Relaxed structures from a DFT study of these cases:
- the reaction Rh* + Hhfac(g) → Rh(hfac)* + 0.5 H2(g) at the added Rh atom (originally bonded to 3 Rh) on Rh(111) with an adatom
- the reaction Rh(hfac)* → Rh(hfac)(g) at the added Rh atom (originally bonded to 3 Rh) on Rh(111) with an adatom
- the reaction Rh* + Hhfac(g) → Rh(hfac)(g) + 0.5 H2(g) at the added Rh atom (originally bonded to 3 Rh) on Rh(111) with an adatom
- the etch reaction Rh(s) + Hhfac(g) → Rh(hfac)(g) + 0.5 H2(g) of bulk Rh (Fm-3m)
- the added Rh atom (originally bonded to 3 Rh) carrying 1 hfac on Rh(111) with an adatom

They can include metastable forms and reference structures, such as a clean host or a free molecule. Learned potentials proposed many of the starting structures, and made any amorphous part.

A slab (C5F6HO2Rh76, net moment 2.4 μB), relaxed in r2SCAN+rVV10 with the first 25 atoms held:
90
Lattice="13.3927 0 0 6.6964 11.5985 0 0 0 25" pbc="T T F"
Rh 1.339 0.773 6
Rh 4.018 0.773 6
Rh 6.696 0.773 6
Rh 9.375 0.773 6
Rh 12.053 0.773 6
Rh 2.678 3.093 6
Rh 5.357 3.093 6
Rh 8.036 3.093 6
Rh 10.714 3.093 6
Rh 13.393 3.093 6
Rh 4.018 5.413 6
Rh 6.696 5.413 6
Rh 9.375 5.413 6
Rh 12.053 5.413 6
Rh 14.732 5.413 6
Rh 5.357 7.732 6
Rh 8.036 7.732 6
Rh 10.714 7.732 6
Rh 13.393 7.732 6
Rh 16.071 7.732 6
Rh 6.696 10.052 6
Rh 9.375 10.052 6
Rh 12.053 10.052 6
Rh 14.732 10.052 6
Rh 17.411 10.052 6
Rh 2.678 1.541 8.127
Rh 5.361 1.542 8.137
Rh 8.035 1.554 8.12
Rh 10.706 1.558 8.133
Rh 4.032 3.868 8.136
Rh 9.372 3.881 8.138
Rh 12.039 3.88 8.138
Rh 14.735 3.868 8.126
Rh 5.366 6.178 8.132
Rh 13.394 6.176 8.113
Rh 16.077 6.181 8.131
Rh 6.701 8.493 8.135
Rh 9.377 8.5 8.125
Rh 12.05 8.498 8.14
Rh 14.731 8.503 8.132
Rh 17.415 8.497 8.127
Rh 8.034 10.838 8.12
Rh 10.713 10.817 8.141
Rh 13.386 10.829 8.132
Rh 16.068 10.834 8.125
Rh 18.749 10.834 8.12
Rh 13.367 1.568 8.185
Rh 6.73 3.884 8.158
Rh 8.037 6.142 8.164
Rh 10.717 6.163 8.194
Rh 9.272 7.035 10.228
Rh 2.674 0.004 10.269
Rh 13.39 0.007 10.261
Rh 1.36 2.319 10.27
Rh 4.01 2.313 10.267
Rh 6.671 2.298 10.253
Rh 9.371 2.277 10.274
Rh 12.055 2.351 10.323
Rh 2.699 4.639 10.265
Rh 5.35 4.633 10.277
Rh 13.45 4.652 10.261
Rh 6.679 6.969 10.281
Rh 12.174 7.016 10.295
Rh 14.751 6.966 10.263
Rh 17.414 6.967 10.259
Rh 10.721 9.25 10.306
Rh 8.028 9.311 10.261
Rh 13.406 9.293 10.276
Rh 16.08 9.28 10.252
Rh 18.748 9.281 10.253
Rh 12.05 11.594 10.272
Rh 14.727 11.591 10.254
Rh 17.421 11.573 10.253
Rh 10.771 4.668 10.361
Rh 8.051 4.638 10.527
O 10.938 3.381 12.091
C 9.743 2.749 12.249
Rh 10.632 6.71 12.156
C 8.484 3.515 12.388
H 7.631 2.891 12.647
C 8.368 4.896 12.761
F 10.863 0.744 12.924
F 5.989 4.595 13.041
F 6.764 6.629 13.093
C 9.847 1.581 13.224
O 9.364 5.624 13.204
F 8.718 0.846 13.256
C 7.055 5.348 13.401
F 10.068 2.025 14.47
F 7.142 5.278 14.734

A slab (C5F6HO2Rh76, net moment 0.4 μB), relaxed in r2SCAN+rVV10 with the first 25 atoms held:
90
Lattice="13.3927 0 0 6.6964 11.5985 0 0 0 25" pbc="T T F"
Rh 1.339 0.773 6
Rh 4.018 0.773 6
Rh 6.696 0.773 6
Rh 9.375 0.773 6
Rh 12.053 0.773 6
Rh 2.678 3.093 6
Rh 5.357 3.093 6
Rh 8.036 3.093 6
Rh 10.714 3.093 6
Rh 13.393 3.093 6
Rh 4.018 5.413 6
Rh 6.696 5.413 6
Rh 9.375 5.413 6
Rh 12.053 5.413 6
Rh 14.732 5.413 6
Rh 5.357 7.732 6
Rh 8.036 7.732 6
Rh 10.714 7.732 6
Rh 13.393 7.732 6
Rh 16.071 7.732 6
Rh 6.696 10.052 6
Rh 9.375 10.052 6
Rh 12.053 10.052 6
Rh 14.732 10.052 6
Rh 17.411 10.052 6
Rh 5.36 1.545 8.12
Rh 8.033 1.535 8.117
Rh 2.672 1.558 8.135
Rh 10.723 1.554 8.133
Rh 13.396 1.558 8.13
Rh 4.013 3.873 8.131
Rh 6.709 3.872 8.134
Rh 9.385 3.871 8.126
Rh 5.356 6.185 8.128
Rh 8.046 6.187 8.137
Rh 13.387 6.179 8.142
Rh 16.059 6.183 8.116
Rh 6.698 8.505 8.13
Rh 9.382 8.507 8.11
Rh 12.054 8.487 8.14
Rh 14.725 8.49 8.134
Rh 17.404 8.501 8.128
Rh 8.037 10.832 8.127
Rh 10.716 10.824 8.125
Rh 16.067 10.816 8.125
Rh 18.751 10.828 8.127
Rh 12.094 3.892 8.163
Rh 14.703 3.89 8.159
Rh 10.736 6.197 8.183
Rh 13.389 10.788 8.178
Rh 10.699 4.518 10.225
Rh 2.675 0.014 10.26
Rh 5.347 0.023 10.264
Rh 1.35 2.314 10.275
Rh 4.03 2.317 10.257
Rh 6.699 2.317 10.257
Rh 9.35 2.294 10.256
Rh 12.058 2.298 10.275
Rh 2.718 4.623 10.251
Rh 5.369 4.638 10.261
Rh 8.054 4.654 10.3
Rh 4.032 6.955 10.252
Rh 6.677 6.959 10.27
Rh 9.27 7.022 10.287
Rh 14.776 6.975 10.277
Rh 8.023 9.292 10.252
Rh 10.677 9.315 10.256
Rh 13.363 9.266 10.322
Rh 16.089 9.3 10.257
Rh 18.749 9.283 10.251
Rh 14.728 11.595 10.26
Rh 17.41 11.595 10.252
Rh 20.086 11.597 10.251
Rh 11.998 6.99 10.357
Rh 13.39 4.655 10.513
O 13.037 7.778 12.092
Rh 10.296 5.848 12.163
C 14.18 7.06 12.252
C 14.146 5.587 12.387
H 15.112 5.157 12.644
C 13.007 4.799 12.759
F 15.362 9.031 12.92
F 14.451 2.881 13.027
F 12.301 2.54 13.058
O 11.881 5.298 13.204
C 15.142 7.734 13.224
F 16.342 7.122 13.256
C 13.265 3.427 13.384
F 14.649 7.708 14.471
F 13.272 3.521 14.718

A slab (C5F6HO2Rh76, net moment 0.7 μB), relaxed in r2SCAN+rVV10 with the first 25 atoms held:
90
Lattice="13.3927 0 0 6.6964 11.5985 0 0 0 25" pbc="T T F"
Rh 1.339 0.773 6
Rh 4.018 0.773 6
Rh 6.696 0.773 6
Rh 9.375 0.773 6
Rh 12.053 0.773 6
Rh 2.678 3.093 6
Rh 5.357 3.093 6
Rh 8.036 3.093 6
Rh 10.714 3.093 6
Rh 13.393 3.093 6
Rh 4.018 5.413 6
Rh 6.696 5.413 6
Rh 9.375 5.413 6
Rh 12.053 5.413 6
Rh 14.732 5.413 6
Rh 5.357 7.732 6
Rh 8.036 7.732 6
Rh 10.714 7.732 6
Rh 13.393 7.732 6
Rh 16.071 7.732 6
Rh 6.696 10.052 6
Rh 9.375 10.052 6
Rh 12.053 10.052 6
Rh 14.732 10.052 6
Rh 17.411 10.052 6
Rh 2.67 1.546 8.125
Rh 5.367 1.551 8.12
Rh 8.06 1.563 8.146
Rh 10.716 1.562 8.147
Rh 4.025 3.868 8.127
Rh 6.715 3.868 8.133
Rh 12.05 3.853 8.13
Rh 14.729 3.864 8.127
Rh 5.365 6.19 8.14
Rh 8.044 6.183 8.137
Rh 13.39 6.182 8.138
Rh 16.075 6.19 8.134
Rh 6.699 8.502 8.137
Rh 9.378 8.497 8.113
Rh 12.051 8.499 8.12
Rh 14.737 8.505 8.131
Rh 17.412 8.507 8.132
Rh 8.027 10.829 8.13
Rh 10.711 10.823 8.122
Rh 13.401 10.833 8.127
Rh 16.076 10.832 8.128
Rh 18.749 10.831 8.137
Rh 13.369 1.559 8.15
Rh 9.389 3.854 8.171
Rh 10.707 6.169 8.158
Rh 2.68 0 10.256
Rh 1.355 2.316 10.262
Rh 4.015 2.316 10.256
Rh 6.673 2.32 10.259
Rh 2.692 4.636 10.256
Rh 5.364 4.636 10.259
Rh 8.006 4.642 10.288
Rh 13.434 4.647 10.26
Rh 10.783 4.652 10.306
Rh 4.022 6.957 10.264
Rh 6.698 6.968 10.286
Rh 9.366 6.989 10.306
Rh 12.065 6.987 10.269
Rh 14.741 6.967 10.264
Rh 5.367 9.275 10.264
Rh 8.05 9.273 10.26
Rh 10.715 9.28 10.254
Rh 13.391 9.281 10.252
Rh 16.071 9.274 10.262
Rh 6.703 11.594 10.269
Rh 12.043 11.595 10.251
Rh 14.715 11.585 10.259
Rh 17.427 11.567 10.259
Rh 9.364 2.273 10.395
Rh 12.04 2.333 10.382
C 11.367 2.891 12.334
O 11.23 4.258 12.298
Rh 9.317 5.363 12.307
C 10.109 2.098 12.444
H 10.289 1.038 12.623
F 8.153 0.276 13.121
C 8.918 2.57 13.079
F 6.656 1.847 13.206
F 13.576 3.163 13.199
F 12.665 1.199 13.398
C 12.41 2.521 13.386
O 8.584 3.74 13.397
C 7.906 1.523 13.576
F 11.974 2.85 14.619
F 7.934 1.47 14.911

A slab (C5F6HO2Rh76, net moment 0.7 μB), relaxed in r2SCAN+rVV10 with the first 25 atoms held:
90
Lattice="13.3927 0 0 6.6964 11.5985 0 0 0 25" pbc="T T F"
Rh 1.339 0.773 6
Rh 4.018 0.773 6
Rh 6.696 0.773 6
Rh 9.375 0.773 6
Rh 12.053 0.773 6
Rh 2.678 3.093 6
Rh 5.357 3.093 6
Rh 8.036 3.093 6
Rh 10.714 3.093 6
Rh 13.393 3.093 6
Rh 4.018 5.413 6
Rh 6.696 5.413 6
Rh 9.375 5.413 6
Rh 12.053 5.413 6
Rh 14.732 5.413 6
Rh 5.357 7.732 6
Rh 8.036 7.732 6
Rh 10.714 7.732 6
Rh 13.393 7.732 6
Rh 16.071 7.732 6
Rh 6.696 10.052 6
Rh 9.375 10.052 6
Rh 12.053 10.052 6
Rh 14.732 10.052 6
Rh 17.411 10.052 6
Rh 2.68 1.537 8.138
Rh 5.358 1.543 8.137
Rh 8.034 1.545 8.136
Rh 10.713 1.538 8.135
Rh 13.394 1.532 8.124
Rh 4.02 3.866 8.131
Rh 6.698 3.865 8.135
Rh 9.374 3.866 8.128
Rh 12.049 3.87 8.122
Rh 14.737 3.87 8.124
Rh 5.336 6.179 8.09
Rh 8.057 6.181 8.093
Rh 13.394 6.19 8.127
Rh 6.699 8.529 8.12
Rh 12.045 8.505 8.136
Rh 14.737 8.505 8.135
Rh 10.709 10.816 8.142
Rh 13.391 10.821 8.13
Rh 16.075 10.818 8.139
Rh 18.754 10.802 8.133
Rh 10.689 6.203 8.176
Rh 16.097 6.203 8.183
Rh 9.352 8.508 8.167
Rh 17.424 8.508 8.155
Rh 8.035 10.791 8.152
Rh 6.698 6.913 10.098
Rh 2.677 0.005 10.272
Rh 5.354 0.001 10.261
Rh 8.039 0 10.26
Rh 10.717 0.004 10.265
Rh 13.392 0.033 10.253
Rh 1.338 2.32 10.259
Rh 4.017 2.32 10.264
Rh 6.697 2.301 10.272
Rh 9.377 2.32 10.262
Rh 12.054 2.318 10.257
Rh 2.672 4.619 10.267
Rh 5.363 4.619 10.281
Rh 8.035 4.616 10.28
Rh 10.722 4.621 10.265
Rh 13.393 4.635 10.257
Rh 9.352 6.93 10.346
Rh 12.064 6.948 10.266
Rh 14.723 6.95 10.271
Rh 10.735 9.289 10.276
Rh 13.392 9.271 10.262
Rh 16.049 9.287 10.272
Rh 18.731 9.253 10.35
Rh 4.049 6.936 10.351
Rh 8.018 9.259 10.441
Rh 6.738 5.732 12.307
O 5.168 7.226 12.333
C 5.479 8.559 12.335
O 8.405 7.141 12.371
C 8.141 8.467 12.432
C 6.844 9.094 12.421
H 6.859 10.097 12.834
F 10.444 8.885 12.925
F 16.617 8.996 12.991
F 18.037 10.618 13.25
C 9.177 9.161 13.314
C 17.905 9.278 13.278
F 9.052 10.499 13.331
F 18.11 8.89 14.549
F 9.065 8.732 14.58

A slab (C5F6HO2Rh76, net moment 1.9 μB), relaxed in r2SCAN+rVV10 with the first 25 atoms held:
90
Lattice="13.3927 0 0 6.6964 11.5985 0 0 0 25" pbc="T T F"
Rh 1.339 0.773 6
Rh 4.018 0.773 6
Rh 6.696 0.773 6
Rh 9.375 0.773 6
Rh 12.053 0.773 6
Rh 2.678 3.093 6
Rh 5.357 3.093 6
Rh 8.036 3.093 6
Rh 10.714 3.093 6
Rh 13.393 3.093 6
Rh 4.018 5.413 6
Rh 6.696 5.413 6
Rh 9.375 5.413 6
Rh 12.053 5.413 6
Rh 14.732 5.413 6
Rh 5.357 7.732 6
Rh 8.036 7.732 6
Rh 10.714 7.732 6
Rh 13.393 7.732 6
Rh 16.071 7.732 6
Rh 6.696 10.052 6
Rh 9.375 10.052 6
Rh 12.053 10.052 6
Rh 14.732 10.052 6
Rh 17.411 10.052 6
Rh 5.353 1.548 8.138
Rh 2.668 1.551 8.139
Rh 8.035 1.557 8.143
Rh 10.711 1.556 8.136
Rh 13.399 1.556 8.102
Rh 4.012 3.869 8.136
Rh 9.368 3.865 8.137
Rh 14.72 3.872 8.144
Rh 5.351 6.185 8.135
Rh 8.04 6.174 8.146
Rh 10.706 6.184 8.123
Rh 16.066 6.185 8.136
Rh 6.692 8.503 8.139
Rh 9.369 8.506 8.135
Rh 12.051 8.5 8.129
Rh 14.731 8.489 8.133
Rh 17.41 8.502 8.137
Rh 10.7 10.831 8.129
Rh 13.385 10.823 8.125
Rh 16.071 10.82 8.118
Rh 18.757 10.829 8.145
Rh 6.709 3.867 8.151
Rh 12.07 3.863 8.162
Rh 13.394 6.151 8.167
Rh 8.017 10.834 8.167
Rh 10.76 4.698 10.214
Rh 13.39 0.038 10.32
Rh 9.347 2.241 10.295
Rh 1.367 2.336 10.313
Rh 4.021 2.314 10.271
Rh 6.689 2.317 10.284
Rh 12.044 2.281 10.265
Rh 5.358 4.639 10.273
Rh 2.704 4.652 10.264
Rh 8.001 4.651 10.344
Rh 6.697 6.964 10.273
Rh 9.365 6.964 10.273
Rh 12.038 6.982 10.266
Rh 14.735 6.962 10.278
Rh 17.41 6.964 10.273
Rh 5.354 9.271 10.269
Rh 8.026 9.285 10.272
Rh 10.715 9.276 10.266
Rh 13.385 9.281 10.258
Rh 16.062 9.27 10.263
Rh 9.386 11.585 10.27
Rh 12.056 11.594 10.267
Rh 14.712 11.584 10.259
Rh 17.378 11.564 10.252
Rh 13.388 4.617 10.464
O 12.853 1.515 12.066
Rh 9.692 3.79 12.152
C 13.962 2.285 12.255
C 13.779 3.748 12.468
H 14.693 4.251 12.774
C 12.589 4.382 12.938
F 1.79 0.365 13.005
F 11.781 6.632 13.063
O 11.455 3.852 13.183
C 1.517 1.657 13.277
F 2.691 2.313 13.346
F 13.926 6.369 13.288
C 12.735 5.795 13.529
F 14.365 1.687 14.505
F 12.582 5.732 14.857

A slab (C5F6HO2Rh76, net moment 0.5 μB), relaxed in r2SCAN+rVV10 with the first 25 atoms held:
90
Lattice="13.3927 0 0 6.6964 11.5985 0 0 0 25" pbc="T T F"
Rh 1.339 0.773 6
Rh 4.018 0.773 6
Rh 6.696 0.773 6
Rh 9.375 0.773 6
Rh 12.053 0.773 6
Rh 2.678 3.093 6
Rh 5.357 3.093 6
Rh 8.036 3.093 6
Rh 10.714 3.093 6
Rh 13.393 3.093 6
Rh 4.018 5.413 6
Rh 6.696 5.413 6
Rh 9.375 5.413 6
Rh 12.053 5.413 6
Rh 14.732 5.413 6
Rh 5.357 7.732 6
Rh 8.036 7.732 6
Rh 10.714 7.732 6
Rh 13.393 7.732 6
Rh 16.071 7.732 6
Rh 6.696 10.052 6
Rh 9.375 10.052 6
Rh 12.053 10.052 6
Rh 14.732 10.052 6
Rh 17.411 10.052 6
Rh 8.04 1.55 8.12
Rh 2.68 1.552 8.134
Rh 5.358 1.554 8.121
Rh 10.721 1.553 8.129
Rh 13.397 1.553 8.127
Rh 4.014 3.875 8.133
Rh 6.704 3.877 8.13
Rh 9.391 3.882 8.134
Rh 14.72 3.877 8.14
Rh 5.35 6.191 8.133
Rh 8.049 6.188 8.133
Rh 13.402 6.18 8.136
Rh 16.051 6.196 8.141
Rh 6.697 8.503 8.131
Rh 9.382 8.5 8.135
Rh 12.058 8.501 8.131
Rh 14.733 8.484 8.143
Rh 17.404 8.499 8.131
Rh 8.039 10.826 8.132
Rh 10.717 10.829 8.131
Rh 13.396 10.821 8.129
Rh 16.069 10.817 8.126
Rh 18.75 10.823 8.126
Rh 12.075 3.885 8.163
Rh 10.735 6.199 8.171
Rh 2.681 0.005 10.263
Rh 5.362 0.023 10.259
Rh 8.043 0.013 10.253
Rh 1.356 2.303 10.266
Rh 4.035 2.32 10.261
Rh 6.704 2.326 10.258
Rh 9.369 2.316 10.257
Rh 12.048 2.288 10.267
Rh 2.711 4.629 10.255
Rh 5.367 4.642 10.262
Rh 8.04 4.644 10.279
Rh 10.706 4.572 10.267
Rh 4.021 6.965 10.269
Rh 6.69 6.959 10.269
Rh 9.307 7.003 10.312
Rh 12.082 7.024 10.282
Rh 8.031 9.286 10.263
Rh 10.703 9.307 10.262
Rh 13.396 9.327 10.259
Rh 16.082 9.288 10.263
Rh 18.747 9.28 10.256
Rh 6.697 11.589 10.253
Rh 17.411 11.593 10.255
Rh 13.426 4.598 10.385
Rh 14.717 6.962 10.387
Rh 10.723 6.072 12.228
C 13.89 6.656 12.326
O 12.632 7.213 12.274
C 13.953 5.171 12.433
H 14.96 4.797 12.615
F 14.552 2.571 13.136
C 12.948 4.38 13.075
F 12.442 2.06 13.21
F 14.733 8.707 13.21
O 11.768 4.681 13.389
F 15.984 6.943 13.422
C 14.71 7.377 13.393
C 13.346 2.982 13.582
F 14.19 7.156 14.617
F 13.396 2.989 14.917

A molecule (C5F6HO2Rh), relaxed in r2SCAN+rVV10:
15
C5F6HO2Rh
Rh -1.098 1.102 2.362
O -0.367 -0.618 2.053
C 0.083 -0.917 0.893
C 0.634 -2.336 0.842
F 1.658 -2.474 1.697
F 1.074 -2.663 -0.38
F -0.308 -3.223 1.191
C 0.114 -0.112 -0.241
C -0.36 1.195 -0.298
C -0.282 1.982 -1.599
F 0.303 1.282 -2.58
F -1.51 2.326 -2.017
F 0.417 3.112 -1.427
O -0.891 1.876 0.645
H 0.533 -0.532 -1.141

A molecule (C5F6HO2Rh, net moment 2 μB), relaxed in r2SCAN+rVV10:
15
C5F6HO2Rh
Rh -1.48 -1.025 2.389
O -1.109 0.9 1.741
C -0.439 1.039 0.679
C -0.24 2.52 0.316
F 0.488 2.7 -0.795
F -1.429 3.11 0.123
F 0.377 3.163 1.317
C 0.114 0.074 -0.169
C 0.045 -1.315 -0.032
C 0.727 -2.182 -1.102
F -0.178 -2.971 -1.702
F 1.649 -2.974 -0.538
F 1.336 -1.465 -2.057
O -0.51 -2.018 0.86
H 0.65 0.444 -1.028

A molecule (C5F6HO2Rh, net moment 2 μB), relaxed in r2SCAN+rVV10:
15
C5F6HO2Rh
Rh -1.033 -2.745 -0.79
O 0.89 -1.988 -0.733
C 1.02 -0.793 -0.351
C 2.47 -0.274 -0.335
F 3.337 -1.216 -0.692
F 2.612 0.766 -1.18
F 2.809 0.164 0.892
C 0.053 0.133 0.053
C -1.332 -0.045 0.126
C -2.127 1.189 0.593
F -1.971 2.21 -0.272
F -1.69 1.616 1.793
F -3.426 0.931 0.696
O -2.036 -1.057 -0.14
H 0.422 1.109 0.341
